Relaxed surfaces of Mo13C10 (Imm2)

Miller indices refer to the conventional cell with roughly a = 3.0 Å, b = 2.9 Å, c = 59.1 Å. A slab's termination, or an adsorbate's site, needn't be the most stable one. Unless it was free, the lattice is the bulk crystal's, which may come from another functional.

A (001) slab (10 C and 13 Mo atoms), relaxed in RPBE with the first 12 atoms held:
23
Lattice="2.8969 0 0 0 2.9755 0 0 0 42.6883" pbc="T T F"
C 0 0 5.964
Mo 1.448 1.488 6.323
Mo 0 0 8.215
Mo 1.448 1.488 10.104
C 0 1.488 11.719
Mo 1.448 0 12.58
C 0 0 14.252
Mo 1.448 1.488 15.081
C 0 1.488 16.76
Mo 1.448 0 17.589
C 0 0 19.27
Mo 1.448 1.488 20.098
C 0 1.488 21.778
Mo 1.448 0 22.606
C 0 0 24.288
Mo 1.448 1.488 25.116
C 0 1.488 26.799
Mo 1.448 0 27.626
C 0 0 29.363
Mo 1.448 1.488 30.071
Mo 0 0 32.002
Mo 1.448 1.488 33.885
C 0 0 34.212

A (001) slab with H added as an adsorbate (50 C, 1 H and 65 Mo atoms), relaxed in RPBE with the first 60 atoms held:
116
Lattice="-5.7939 2.9755 0 -2.8969 -5.9511 0 0 0 42.6883" pbc="T T F"
C -5.794 -2.976 5.971
C -2.897 -2.976 5.971
C -5.794 0 5.971
C -2.897 0 5.971
C 0 0 5.971
Mo -4.345 -4.463 6.301
Mo -7.242 -1.488 6.301
Mo -4.345 -1.488 6.301
Mo -1.448 -1.488 6.301
Mo -4.345 1.488 6.301
Mo -5.794 -2.976 8.182
Mo -2.897 -2.976 8.182
Mo -5.794 0 8.182
Mo -2.897 0 8.182
Mo 0 0 8.182
Mo -4.345 -4.463 10.113
Mo -7.242 -1.488 10.113
Mo -4.345 -1.488 10.113
Mo -1.448 -1.488 10.113
Mo -4.345 1.488 10.113
C -5.794 -2.976 10.826
C -2.897 -2.976 10.826
C -5.794 0 10.826
C -2.897 0 10.826
C 0 0 10.826
Mo -7.242 -2.976 12.561
Mo -4.345 -2.976 12.561
Mo -1.448 -2.976 12.561
Mo -4.345 0 12.561
Mo -1.448 0 12.561
C -2.897 -4.463 13.388
C -5.794 -1.488 13.388
C -2.897 -1.488 13.388
C -5.794 1.488 13.388
C -2.897 1.488 13.388
Mo -4.345 -4.463 15.073
Mo -7.242 -1.488 15.073
Mo -4.345 -1.488 15.073
Mo -1.448 -1.488 15.073
Mo -4.345 1.488 15.073
C -5.794 -2.976 15.9
C -2.897 -2.976 15.9
C -5.794 0 15.9
C -2.897 0 15.9
C 0 0 15.9
Mo -7.242 -2.976 17.582
Mo -4.345 -2.976 17.582
Mo -1.448 -2.976 17.582
Mo -4.345 0 17.582
Mo -1.448 0 17.582
C -2.897 -4.463 18.41
C -5.794 -1.488 18.41
C -2.897 -1.488 18.41
C -5.794 1.488 18.41
C -2.897 1.488 18.41
Mo -4.345 -4.463 20.09
Mo -7.242 -1.488 20.09
Mo -4.345 -1.488 20.09
Mo -1.448 -1.488 20.09
Mo -4.345 1.488 20.09
C -5.794 -2.976 20.919
C -2.897 -2.976 20.919
C -5.794 0 20.919
C -2.897 0 20.919
C 0 0 20.919
Mo -7.242 -2.976 22.599
Mo -4.345 -2.976 22.599
Mo -1.448 -2.976 22.599
Mo -4.345 0 22.599
Mo -1.448 0 22.599
C -2.897 -4.463 23.428
C -5.794 -1.488 23.428
C -2.897 -1.488 23.428
C -5.794 1.488 23.428
C -2.897 1.488 23.428
Mo -4.345 -4.463 25.107
Mo -7.242 -1.488 25.108
Mo -4.345 -1.488 25.108
Mo -1.448 -1.488 25.108
Mo -4.345 1.488 25.107
C -5.794 -2.976 25.936
C -2.897 -2.975 25.936
C -5.794 0 25.936
C -2.897 0 25.936
C 0 0 25.936
Mo -7.242 -2.975 27.606
Mo -4.345 -2.976 27.606
Mo -1.448 -2.976 27.608
Mo -4.346 0.001 27.606
Mo -1.449 0 27.606
C -2.896 -4.46 28.467
C -5.794 -1.489 28.467
C -2.897 -1.486 28.467
C -5.794 1.485 28.467
C -2.897 1.488 28.467
Mo -4.342 -4.465 30.081
Mo -7.241 -1.499 30.082
Mo -4.345 -1.488 30.078
Mo -1.449 -1.477 30.082
Mo -4.348 1.489 30.081
Mo 0 0 31.944
Mo -5.783 -2.986 31.983
Mo -2.893 -2.965 31.964
Mo -5.798 -0.01 31.964
Mo -2.908 0.01 31.983
Mo -4.355 -4.453 33.874
Mo -7.237 -1.48 33.86
Mo -4.345 -1.488 33.864
Mo -1.454 -1.495 33.86
Mo -4.336 1.477 33.874
C -5.787 -2.987 34.23
C -2.884 -2.968 34.202
C -5.807 -0.007 34.202
C -2.904 0.011 34.23
C 0 0 34.579
H 0 0 35.693

A (001) slab with H added as an adsorbate (50 C, 1 H and 65 Mo atoms), relaxed in RPBE with the first 60 atoms held:
116
Lattice="-5.7939 2.9755 0 -2.8969 -5.9511 0 0 0 42.6883" pbc="T T F"
C -5.794 -2.976 5.964
C -2.897 -2.976 5.964
C -5.794 0 5.964
C -2.897 0 5.964
C 0 0 5.964
Mo -4.345 -4.463 6.323
Mo -7.242 -1.488 6.323
Mo -4.345 -1.488 6.323
Mo -1.448 -1.488 6.323
Mo -4.345 1.488 6.323
Mo -5.794 -2.976 8.215
Mo -2.897 -2.976 8.215
Mo -5.794 0 8.215
Mo -2.897 0 8.215
Mo 0 0 8.215
Mo -4.345 -4.463 10.104
Mo -7.242 -1.488 10.104
Mo -4.345 -1.488 10.104
Mo -1.448 -1.488 10.104
Mo -4.345 1.488 10.104
C -2.897 -4.463 11.719
C -5.794 -1.488 11.719
C -2.897 -1.488 11.719
C -5.794 1.488 11.719
C -2.897 1.488 11.719
Mo -7.242 -2.976 12.58
Mo -4.345 -2.976 12.58
Mo -1.448 -2.976 12.58
Mo -4.345 0 12.58
Mo -1.448 0 12.58
C -5.794 -2.976 14.252
C -2.897 -2.976 14.252
C -5.794 0 14.252
C -2.897 0 14.252
C 0 0 14.252
Mo -4.345 -4.463 15.081
Mo -7.242 -1.488 15.081
Mo -4.345 -1.488 15.081
Mo -1.448 -1.488 15.081
Mo -4.345 1.488 15.081
C -2.897 -4.463 16.76
C -5.794 -1.488 16.76
C -2.897 -1.488 16.76
C -5.794 1.488 16.76
C -2.897 1.488 16.76
Mo -7.242 -2.976 17.589
Mo -4.345 -2.976 17.589
Mo -1.448 -2.976 17.589
Mo -4.345 0 17.589
Mo -1.448 0 17.589
C -5.794 -2.976 19.27
C -2.897 -2.976 19.27
C -5.794 0 19.27
C -2.897 0 19.27
C 0 0 19.27
Mo -4.345 -4.463 20.098
Mo -7.242 -1.488 20.098
Mo -4.345 -1.488 20.098
Mo -1.448 -1.488 20.098
Mo -4.345 1.488 20.098
C -2.897 -4.463 21.778
C -5.794 -1.488 21.778
C -2.897 -1.488 21.778
C -5.794 1.488 21.778
C -2.897 1.488 21.778
Mo -7.242 -2.976 22.606
Mo -4.345 -2.976 22.606
Mo -1.448 -2.976 22.606
Mo -4.345 0 22.606
Mo -1.448 0 22.606
C -5.794 -2.976 24.288
C -2.897 -2.976 24.288
C -5.794 0.001 24.288
C -2.897 0 24.288
C 0 0 24.289
Mo -4.345 -4.464 25.117
Mo -7.243 -1.488 25.117
Mo -4.345 -1.488 25.115
Mo -1.448 -1.488 25.117
Mo -4.346 1.488 25.117
C -2.896 -4.466 26.804
C -5.796 -1.488 26.798
C -2.895 -1.487 26.798
C -5.794 1.49 26.804
C -2.897 1.488 26.798
Mo -7.239 -2.975 27.634
Mo -4.346 -2.975 27.627
Mo -1.448 -2.976 27.627
Mo -4.344 -0.001 27.627
Mo -1.452 -0.001 27.634
C -5.792 -2.972 29.359
C -2.899 -2.976 29.364
C -5.792 0.001 29.364
C -2.899 -0.004 29.359
C 0 0 29.412
Mo -4.351 -4.46 30.071
Mo -7.236 -1.485 30.072
Mo -4.345 -1.488 30.069
Mo -1.454 -1.491 30.072
Mo -4.339 1.484 30.071
Mo 0 0 31.909
Mo -5.787 -2.988 32.011
Mo -2.893 -2.959 31.996
Mo -5.798 -0.016 31.996
Mo -2.904 0.012 32.011
Mo -4.343 -4.461 33.9
Mo -7.246 -1.492 33.89
Mo -4.345 -1.488 33.878
Mo -1.445 -1.483 33.89
Mo -4.347 1.485 33.9
C -5.787 -2.99 34.214
C -2.881 -2.966 34.194
C -5.81 -0.009 34.194
C -2.904 0.014 34.214
C 0 0 34.637
H 0 0 35.753

A (001) slab (50 C and 65 Mo atoms), relaxed in RPBE with the first 60 atoms held:
115
Lattice="-5.7939 2.9755 0 -2.8969 -5.9511 0 0 0 42.6883" pbc="T T F"
C -5.794 -2.976 5.971
C -2.897 -2.976 5.971
C -5.794 0 5.971
C -2.897 0 5.971
C 0 0 5.971
Mo -4.345 -4.463 6.301
Mo -7.242 -1.488 6.301
Mo -4.345 -1.488 6.301
Mo -1.448 -1.488 6.301
Mo -4.345 1.488 6.301
Mo -5.794 -2.976 8.182
Mo -2.897 -2.976 8.182
Mo -5.794 0 8.182
Mo -2.897 0 8.182
Mo 0 0 8.182
Mo -4.345 -4.463 10.113
Mo -7.242 -1.488 10.113
Mo -4.345 -1.488 10.113
Mo -1.448 -1.488 10.113
Mo -4.345 1.488 10.113
C -5.794 -2.976 10.826
C -2.897 -2.976 10.826
C -5.794 0 10.826
C -2.897 0 10.826
C 0 0 10.826
Mo -7.242 -2.976 12.561
Mo -4.345 -2.976 12.561
Mo -1.448 -2.976 12.561
Mo -4.345 0 12.561
Mo -1.448 0 12.561
C -2.897 -4.463 13.388
C -5.794 -1.488 13.388
C -2.897 -1.488 13.388
C -5.794 1.488 13.388
C -2.897 1.488 13.388
Mo -4.345 -4.463 15.073
Mo -7.242 -1.488 15.073
Mo -4.345 -1.488 15.073
Mo -1.448 -1.488 15.073
Mo -4.345 1.488 15.073
C -5.794 -2.976 15.9
C -2.897 -2.976 15.9
C -5.794 0 15.9
C -2.897 0 15.9
C 0 0 15.9
Mo -7.242 -2.976 17.582
Mo -4.345 -2.976 17.582
Mo -1.448 -2.976 17.582
Mo -4.345 0 17.582
Mo -1.448 0 17.582
C -2.897 -4.463 18.41
C -5.794 -1.488 18.41
C -2.897 -1.488 18.41
C -5.794 1.488 18.41
C -2.897 1.488 18.41
Mo -4.345 -4.463 20.09
Mo -7.242 -1.488 20.09
Mo -4.345 -1.488 20.09
Mo -1.448 -1.488 20.09
Mo -4.345 1.488 20.09
C -5.794 -2.976 20.919
C -2.897 -2.976 20.919
C -5.794 0 20.919
C -2.897 0 20.919
C 0 0 20.919
Mo -7.242 -2.975 22.599
Mo -4.345 -2.976 22.599
Mo -1.448 -2.976 22.599
Mo -4.345 0 22.599
Mo -1.448 0 22.599
C -2.897 -4.463 23.428
C -5.794 -1.488 23.428
C -2.897 -1.488 23.428
C -5.794 1.488 23.428
C -2.897 1.488 23.428
Mo -4.345 -4.463 25.108
Mo -7.242 -1.488 25.108
Mo -4.345 -1.488 25.108
Mo -1.449 -1.488 25.108
Mo -4.345 1.488 25.108
C -5.794 -2.976 25.936
C -2.897 -2.976 25.936
C -5.793 0 25.936
C -2.897 0 25.936
C 0 0 25.936
Mo -7.243 -2.976 27.606
Mo -4.346 -2.975 27.607
Mo -1.448 -2.976 27.606
Mo -4.345 0 27.607
Mo -1.448 0 27.606
C -2.897 -4.463 28.467
C -5.795 -1.488 28.469
C -2.896 -1.488 28.469
C -5.793 1.488 28.467
C -2.897 1.488 28.467
Mo -4.347 -4.464 30.081
Mo -7.244 -1.486 30.081
Mo -4.345 -1.488 30.084
Mo -1.446 -1.49 30.081
Mo -4.344 1.489 30.081
Mo -5.795 -2.977 31.974
Mo -2.898 -2.976 31.973
Mo -5.793 0 31.973
Mo -2.895 0.001 31.974
Mo 0 0 31.977
Mo -4.346 -4.463 33.868
Mo -7.242 -1.487 33.867
Mo -4.345 -1.488 33.864
Mo -1.448 -1.488 33.867
Mo -4.345 1.487 33.868
C -5.794 -2.975 34.224
C -2.897 -2.976 34.224
C -5.793 0 34.224
C -2.897 -0.001 34.224
C 0 0 34.228

A (001) slab with CO added as an adsorbate (51 C, 65 Mo and 1 O atoms), relaxed in RPBE with the first 60 atoms held:
117
Lattice="-5.7939 2.9755 0 -2.8969 -5.9511 0 0 0 42.6883" pbc="T T F"
C -5.794 -2.976 5.971
C -2.897 -2.976 5.971
C -5.794 0 5.971
C -2.897 0 5.971
C 0 0 5.971
Mo -4.345 -4.463 6.301
Mo -7.242 -1.488 6.301
Mo -4.345 -1.488 6.301
Mo -1.448 -1.488 6.301
Mo -4.345 1.488 6.301
Mo -5.794 -2.976 8.182
Mo -2.897 -2.976 8.182
Mo -5.794 0 8.182
Mo -2.897 0 8.182
Mo 0 0 8.182
Mo -4.345 -4.463 10.113
Mo -7.242 -1.488 10.113
Mo -4.345 -1.488 10.113
Mo -1.448 -1.488 10.113
Mo -4.345 1.488 10.113
C -5.794 -2.976 10.826
C -2.897 -2.976 10.826
C -5.794 0 10.826
C -2.897 0 10.826
C 0 0 10.826
Mo -7.242 -2.976 12.561
Mo -4.345 -2.976 12.561
Mo -1.448 -2.976 12.561
Mo -4.345 0 12.561
Mo -1.448 0 12.561
C -2.897 -4.463 13.388
C -5.794 -1.488 13.388
C -2.897 -1.488 13.388
C -5.794 1.488 13.388
C -2.897 1.488 13.388
Mo -4.345 -4.463 15.073
Mo -7.242 -1.488 15.073
Mo -4.345 -1.488 15.073
Mo -1.448 -1.488 15.073
Mo -4.345 1.488 15.073
C -5.794 -2.976 15.9
C -2.897 -2.976 15.9
C -5.794 0 15.9
C -2.897 0 15.9
C 0 0 15.9
Mo -7.242 -2.976 17.582
Mo -4.345 -2.976 17.582
Mo -1.448 -2.976 17.582
Mo -4.345 0 17.582
Mo -1.448 0 17.582
C -2.897 -4.463 18.41
C -5.794 -1.488 18.41
C -2.897 -1.488 18.41
C -5.794 1.488 18.41
C -2.897 1.488 18.41
Mo -4.345 -4.463 20.09
Mo -7.242 -1.488 20.09
Mo -4.345 -1.488 20.09
Mo -1.448 -1.488 20.09
Mo -4.345 1.488 20.09
C -5.794 -2.975 20.919
C -2.897 -2.975 20.919
C -5.794 0 20.919
C -2.897 0 20.919
C 0 0 20.919
Mo -7.242 -2.975 22.599
Mo -4.346 -2.975 22.599
Mo -1.449 -2.975 22.599
Mo -4.346 0 22.6
Mo -1.449 0 22.599
C -2.897 -4.463 23.428
C -5.794 -1.487 23.429
C -2.897 -1.487 23.429
C -5.794 1.488 23.429
C -2.897 1.488 23.429
Mo -4.346 -4.462 25.108
Mo -7.243 -1.488 25.108
Mo -4.346 -1.487 25.109
Mo -1.449 -1.487 25.108
Mo -4.346 1.488 25.109
C -2.897 -5.95 25.936
C -5.794 -2.975 25.937
C -2.898 -2.976 25.936
C -5.794 0.001 25.937
C -2.898 0 25.937
Mo -7.242 -2.974 27.608
Mo -4.347 -2.976 27.608
Mo -1.449 -2.975 27.604
Mo -4.346 0.001 27.611
Mo -1.449 0.001 27.604
C -2.898 -4.463 28.473
C -5.794 -1.487 28.471
C -2.902 -1.49 28.465
C -5.791 1.491 28.465
C -2.898 1.488 28.471
Mo -4.35 -4.477 30.083
Mo -7.239 -1.472 30.083
Mo -4.342 -1.498 30.088
Mo -1.449 -1.486 30.066
Mo -4.351 1.501 30.088
Mo -5.795 -2.974 31.979
Mo -2.869 -2.969 31.978
Mo -5.807 0.026 31.974
Mo -2.887 -0.023 31.974
Mo -0.031 -0.003 31.978
Mo -4.356 -1.488 33.85
Mo -4.339 1.492 33.85
Mo -4.348 -4.45 33.861
Mo -7.244 -1.498 33.861
Mo -1.45 -1.486 34.068
C -5.796 -2.974 34.246
C -2.916 -2.998 34.202
C -8.676 -2.949 34.202
C -5.773 -0.019 34.194
C -2.922 0.023 34.195
C -1.452 -1.487 36.136
O -1.454 -1.489 37.289

A (001) slab with CO added as an adsorbate (51 C, 65 Mo and 1 O atoms), relaxed in RPBE with the first 60 atoms held:
117
Lattice="-5.7939 2.9755 0 -2.8969 -5.9511 0 0 0 42.6883" pbc="T T F"
C -5.794 -2.976 5.971
C -2.897 -2.976 5.971
C -5.794 0 5.971
C -2.897 0 5.971
C 0 0 5.971
Mo -4.345 -4.463 6.301
Mo -7.242 -1.488 6.301
Mo -4.345 -1.488 6.301
Mo -1.448 -1.488 6.301
Mo -4.345 1.488 6.301
Mo -5.794 -2.976 8.182
Mo -2.897 -2.976 8.182
Mo -5.794 0 8.182
Mo -2.897 0 8.182
Mo 0 0 8.182
Mo -4.345 -4.463 10.113
Mo -7.242 -1.488 10.113
Mo -4.345 -1.488 10.113
Mo -1.448 -1.488 10.113
Mo -4.345 1.488 10.113
C -5.794 -2.976 10.826
C -2.897 -2.976 10.826
C -5.794 0 10.826
C -2.897 0 10.826
C 0 0 10.826
Mo -7.242 -2.976 12.561
Mo -4.345 -2.976 12.561
Mo -1.448 -2.976 12.561
Mo -4.345 0 12.561
Mo -1.448 0 12.561
C -2.897 -4.463 13.388
C -5.794 -1.488 13.388
C -2.897 -1.488 13.388
C -5.794 1.488 13.388
C -2.897 1.488 13.388
Mo -4.345 -4.463 15.073
Mo -7.242 -1.488 15.073
Mo -4.345 -1.488 15.073
Mo -1.448 -1.488 15.073
Mo -4.345 1.488 15.073
C -5.794 -2.976 15.9
C -2.897 -2.976 15.9
C -5.794 0 15.9
C -2.897 0 15.9
C 0 0 15.9
Mo -7.242 -2.976 17.582
Mo -4.345 -2.976 17.582
Mo -1.448 -2.976 17.582
Mo -4.345 0 17.582
Mo -1.448 0 17.582
C -2.897 -4.463 18.41
C -5.794 -1.488 18.41
C -2.897 -1.488 18.41
C -5.794 1.488 18.41
C -2.897 1.488 18.41
Mo -4.345 -4.463 20.09
Mo -7.242 -1.488 20.09
Mo -4.345 -1.488 20.09
Mo -1.448 -1.488 20.09
Mo -4.345 1.488 20.09
C -5.794 -2.976 20.919
C -2.897 -2.976 20.919
C -5.794 0 20.919
C -2.897 0 20.919
C 0 0 20.919
Mo -7.242 -2.976 22.599
Mo -4.345 -2.976 22.599
Mo -1.448 -2.976 22.599
Mo -4.345 0 22.599
Mo -1.448 0 22.599
C -2.897 -4.463 23.428
C -5.794 -1.488 23.428
C -2.897 -1.488 23.428
C -5.794 1.488 23.428
C -2.897 1.488 23.428
Mo -4.345 -4.463 25.108
Mo -7.242 -1.488 25.108
Mo -4.345 -1.488 25.107
Mo -1.448 -1.488 25.108
Mo -4.346 1.488 25.108
C -5.794 -2.976 25.936
C -2.897 -2.976 25.936
C -5.793 0 25.936
C -2.897 0 25.936
C 0 0 25.936
Mo -7.242 -2.976 27.606
Mo -4.345 -2.975 27.607
Mo -1.448 -2.976 27.605
Mo -4.345 0 27.607
Mo -1.449 0 27.606
C -2.896 -4.461 28.467
C -5.792 -1.487 28.467
C -2.899 -1.488 28.467
C -5.795 1.485 28.467
C -2.897 1.488 28.464
Mo -4.344 -4.458 30.077
Mo -7.238 -1.493 30.075
Mo -4.345 -1.488 30.088
Mo -1.453 -1.482 30.075
Mo -4.347 1.483 30.077
Mo 0 0 31.908
Mo -5.805 -2.983 31.98
Mo -2.889 -2.985 31.968
Mo -5.802 0.009 31.968
Mo -2.886 0.008 31.98
Mo -4.359 -4.43 33.908
Mo -7.219 -1.476 33.907
Mo -4.345 -1.488 33.861
Mo -1.472 -1.499 33.907
Mo -4.332 1.454 33.908
C -5.785 -2.996 34.218
C -2.876 -2.96 34.2
C -5.815 -0.016 34.2
C -2.906 0.02 34.218
C 0 0 34.86
C 0 0 36.193
O 0 0 37.372

A (001) slab with CO added as an adsorbate (51 C, 65 Mo and 1 O atoms), relaxed in RPBE with the first 60 atoms held:
117
Lattice="-5.7939 2.9755 0 -2.8969 -5.9511 0 0 0 42.6883" pbc="T T F"
C -5.794 -2.976 5.964
C -2.897 -2.976 5.964
C -5.794 0 5.964
C -2.897 0 5.964
C 0 0 5.964
Mo -4.345 -4.463 6.323
Mo -7.242 -1.488 6.323
Mo -4.345 -1.488 6.323
Mo -1.448 -1.488 6.323
Mo -4.345 1.488 6.323
Mo -5.794 -2.976 8.215
Mo -2.897 -2.976 8.215
Mo -5.794 0 8.215
Mo -2.897 0 8.215
Mo 0 0 8.215
Mo -4.345 -4.463 10.104
Mo -7.242 -1.488 10.104
Mo -4.345 -1.488 10.104
Mo -1.448 -1.488 10.104
Mo -4.345 1.488 10.104
C -2.897 -4.463 11.719
C -5.794 -1.488 11.719
C -2.897 -1.488 11.719
C -5.794 1.488 11.719
C -2.897 1.488 11.719
Mo -7.242 -2.976 12.58
Mo -4.345 -2.976 12.58
Mo -1.448 -2.976 12.58
Mo -4.345 0 12.58
Mo -1.448 0 12.58
C -5.794 -2.976 14.252
C -2.897 -2.976 14.252
C -5.794 0 14.252
C -2.897 0 14.252
C 0 0 14.252
Mo -4.345 -4.463 15.081
Mo -7.242 -1.488 15.081
Mo -4.345 -1.488 15.081
Mo -1.448 -1.488 15.081
Mo -4.345 1.488 15.081
C -2.897 -4.463 16.76
C -5.794 -1.488 16.76
C -2.897 -1.488 16.76
C -5.794 1.488 16.76
C -2.897 1.488 16.76
Mo -7.242 -2.976 17.589
Mo -4.345 -2.976 17.589
Mo -1.448 -2.976 17.589
Mo -4.345 0 17.589
Mo -1.448 0 17.589
C -5.794 -2.976 19.27
C -2.897 -2.976 19.27
C -5.794 0 19.27
C -2.897 0 19.27
C 0 0 19.27
Mo -4.345 -4.463 20.098
Mo -7.242 -1.488 20.098
Mo -4.345 -1.488 20.098
Mo -1.448 -1.488 20.098
Mo -4.345 1.488 20.098
C -2.897 -4.464 21.777
C -5.794 -1.488 21.777
C -2.897 -1.488 21.777
C -5.794 1.487 21.777
C -2.897 1.488 21.777
Mo -7.242 -2.976 22.605
Mo -4.345 -2.976 22.605
Mo -1.448 -2.976 22.605
Mo -4.345 0 22.605
Mo -1.448 0 22.605
C -5.793 -2.976 24.286
C -2.897 -2.976 24.286
C -5.794 -0.001 24.286
C -2.897 -0.001 24.286
C 0 -0.001 24.286
Mo -4.345 -4.464 25.114
Mo -7.242 -1.489 25.114
Mo -4.345 -1.488 25.114
Mo -1.448 -1.489 25.114
Mo -4.345 1.487 25.114
C -2.897 -4.463 26.797
C -5.793 -1.489 26.797
C -2.896 -1.49 26.797
C -5.794 1.486 26.796
C -2.896 1.487 26.796
Mo -7.242 -2.976 27.622
Mo -4.345 -2.977 27.624
Mo -7.242 -0.001 27.624
Mo -4.345 -0.001 27.622
Mo -1.448 -0.001 27.625
C -5.794 -2.977 29.358
C -2.896 -2.977 29.363
C -5.793 -0.001 29.358
C -2.896 -0.001 29.358
C -5.794 2.973 29.358
Mo -4.345 -4.462 30.069
Mo -7.242 -1.491 30.068
Mo -4.344 -1.488 30.068
Mo -1.448 -1.491 30.069
Mo -4.345 1.486 30.061
Mo -5.807 -2.985 32.009
Mo -2.896 -2.978 32.017
Mo -5.78 0.006 32.008
Mo -2.904 0.012 32.007
Mo -5.786 2.96 32.007
Mo -4.338 -4.461 33.883
Mo -7.244 -1.481 33.884
Mo -4.343 -1.5 33.884
Mo -1.454 -1.495 33.883
Mo -4.345 1.485 34.046
C -2.917 -5.935 34.187
C -5.778 -2.956 34.193
C -2.896 -2.978 34.249
C -5.808 -0.025 34.193
C -2.876 -0.021 34.186
C -4.347 1.48 36.118
O -4.349 1.474 37.272
